Relaxed structures from a DFT study of Al in place of Zr paired with a vacancy of O at the 180° domain wall on (100) in polar orthorhombic (Pca21) ZrO2

They can include metastable forms and reference structures, such as a clean host or a free molecule. Learned potentials proposed many of the starting structures, and made any amorphous part.

The defect with the wall at one place (AlO127Zr63, charge +1), relaxed in r2SCAN+rVV10:
191
Lattice="5.0826 5.0604 0 -5.0826 5.0604 0 0.0006 -0.3005 42.2086" pbc="T T T"
O -1.284 3.955 0.125
O 3.799 3.955 0.125
O -3.862 6.205 0.468
O 1.221 6.205 0.468
Zr -0.192 2.497 1.162
Zr -0.192 7.557 1.162
Zr -2.696 4.857 1.466
Zr 2.386 4.857 1.465
O -1.044 5.961 2.115
O 4.038 5.961 2.115
O 1.111 3.49 2.484
O 1.111 8.55 2.484
O -1.44 3.519 2.765
O -1.44 8.579 2.765
O -3.517 5.896 3.199
O 1.566 5.896 3.199
Zr -0.179 4.86 3.805
Zr 4.904 4.86 3.805
Zr 2.376 2.47 4.112
Zr 2.376 7.53 4.112
O -0.924 1.459 4.708
O -0.924 6.52 4.708
O 1.111 3.835 5.15
O 1.111 8.895 5.151
O -1.43 3.84 5.404
O 3.653 3.84 5.404
O -3.444 6.514 5.881
O 1.638 6.514 5.881
Zr -0.167 2.472 6.448
Zr -0.167 7.532 6.448
Zr -2.701 4.837 6.764
Zr 2.381 4.838 6.764
O -0.885 5.84 7.333
O 4.198 5.84 7.333
O 1.123 3.465 7.815
O 1.123 8.525 7.816
O -1.421 3.46 8.047
O -1.42 8.521 8.047
O -3.421 5.835 8.546
O 1.662 5.835 8.546
Zr -0.153 4.822 9.09
Zr -0.153 9.882 9.09
Zr 2.39 2.46 9.411
Zr 2.39 7.521 9.412
O -0.874 1.448 9.977
O -0.874 6.508 9.978
O 1.126 3.818 10.469
O 1.126 8.879 10.471
O -1.412 3.82 10.697
O 3.67 3.821 10.697
O -3.41 6.504 11.197
O 1.673 6.504 11.198
Zr -0.148 2.443 11.734
Zr -0.149 7.503 11.735
Zr -2.691 4.81 12.057
Zr 2.392 4.811 12.056
O -0.871 5.816 12.634
O 4.212 5.816 12.633
O 1.133 3.438 13.114
O 1.134 8.497 13.12
O -1.407 8.494 13.35
O -1.407 3.434 13.353
O -3.42 5.808 13.838
O 1.667 5.809 13.843
Zr -0.138 4.792 14.384
Zr -0.142 9.856 14.381
Zr 2.393 2.432 14.698
Zr 2.395 7.494 14.7
O -0.897 1.396 15.303
O -0.89 6.457 15.307
O 1.135 3.781 15.752
O 1.132 8.845 15.768
O -1.398 3.782 16.023
O 3.68 3.784 16.013
O -3.437 6.453 16.456
O 1.634 6.463 16.467
Zr -0.138 2.392 17.041
Zr -0.146 7.465 17.029
Zr -2.694 4.783 17.345
Zr 2.396 4.805 17.34
O 4.13 5.836 18.003
O -0.972 5.86 18.027
O 1.141 3.446 18.373
O 1.138 8.483 18.414
O -1.396 3.408 18.689
O -1.388 8.492 18.672
O -3.576 5.874 19.014
O 1.531 5.87 19.065
Zr -0.104 4.754 19.684
Zr -0.09 9.804 19.699
Zr 2.431 2.364 19.931
Zr 2.375 7.457 20.014
O -1.372 5.989 20.749
O 3.784 6.044 20.766
O 1.339 3.814 20.971
O -3.727 3.896 21.033
O -1.224 3.58 21.307
O -1.131 8.533 21.344
O 1.355 1.382 21.582
O 1.28 6.457 21.703
Zr -2.391 5.048 22.313
Zr 2.689 4.96 22.255
Al 0.091 7.618 22.423
Zr 0.044 2.563 22.528
O -1.521 1.484 23.342
O -0.974 6.48 23.423
O 1.19 3.999 23.598
O 1.132 8.453 23.7
O -1.379 3.93 23.899
O 3.719 4.015 23.881
O 1.255 1.236 24.082
Zr 2.698 2.564 24.877
Zr -2.43 2.56 25.012
Zr -4.963 4.886 25.104
Zr -0.041 4.917 25.156
O 3.562 5.999 25.808
O -1.636 6.013 25.87
O 1.37 3.616 26.189
O -3.667 3.688 26.262
O -1.143 3.625 26.439
O -1.135 8.632 26.433
O 1.044 6.208 26.452
O 0.91 0.96 26.863
Zr 2.701 4.947 27.457
Zr -2.444 5.001 27.56
Zr 0.147 2.564 27.815
Zr 0.161 7.661 27.805
O -1.673 1.58 28.344
O -1.602 6.643 28.385
O 1.398 3.962 28.809
O -3.697 3.939 28.876
O 3.954 3.967 29.037
O -1.147 3.939 29.079
O 0.913 6.561 29.43
O 0.916 1.546 29.522
Zr -2.39 2.566 30.138
Zr 2.705 2.592 30.137
Zr -4.931 4.942 30.471
Zr 0.142 4.933 30.454
O 3.425 5.943 30.981
O -1.66 5.956 30.986
O -3.678 3.549 31.486
O 1.406 3.562 31.475
O -1.129 3.572 31.71
O -1.129 8.633 31.701
O 0.881 0.88 32.191
O 0.888 5.956 32.16
Zr -2.389 4.925 32.785
Zr 2.688 4.927 32.782
Zr 0.149 2.56 33.106
Zr 0.152 7.621 33.108
O -1.664 1.55 33.626
O -1.659 6.608 33.63
O -3.668 3.93 34.132
O 1.413 3.931 34.125
O -1.128 3.916 34.362
O 3.954 3.918 34.358
O 0.883 1.545 34.835
O 0.886 6.599 34.826
Zr -2.386 2.551 35.434
Zr 2.696 2.551 35.432
Zr -4.924 4.916 35.747
Zr 0.158 4.915 35.748
O -1.645 5.932 36.289
O 3.437 5.931 36.289
O -3.663 3.542 36.773
O 1.421 3.543 36.771
O -1.119 3.555 37.026
O -1.119 8.615 37.024
O 0.918 0.869 37.46
O 0.918 5.931 37.458
Zr -2.386 4.915 38.085
Zr 2.697 4.915 38.084
Zr 0.169 2.523 38.392
Zr 0.169 7.584 38.392
O -1.577 1.492 38.968
O -1.577 6.552 38.968
O -3.654 3.871 39.413
O 1.429 3.871 39.412
O -1.122 3.895 39.693
O 3.961 3.895 39.692
O 1.036 1.424 40.051
O 1.036 6.484 40.051
Zr -2.4 2.532 40.73
Zr 2.683 2.533 40.73
Zr -4.902 4.892 41.035
Zr 0.181 4.892 41.034
O -1.229 1.185 41.698
O -1.229 6.245 41.698
O 1.274 3.432 42.051
O 1.274 8.492 42.052
